Relaxed crystal structures

TiVC2 (R-3m), relaxed in PBEsol:
{"group": "R-3m", "cell": {"a": 2.967, "c": 14.58}, "sites": [["Ti", "3a", 0, 0, 0], ["V", "3b", 0, 0, 0.5], ["C", "6c", 0, 0, 0.2469]]}

TiNbC2 (C2/m), relaxed in r2SCAN:
{"group": "C2/m", "cell": {"a": 10.345, "b": 3.122, "c": 5.396, "beta": 100.17}, "sites": [["Ti", "4i", 0.3731, 0, 0.1227], ["Nb", "4i", 0.1231, 0, 0.3722], ["C", "2a", 0, 0, 0], ["C", "4i", 0.2487, 0, 0.7565], ["C", "2d", 0, 0.5, 0.5]]}
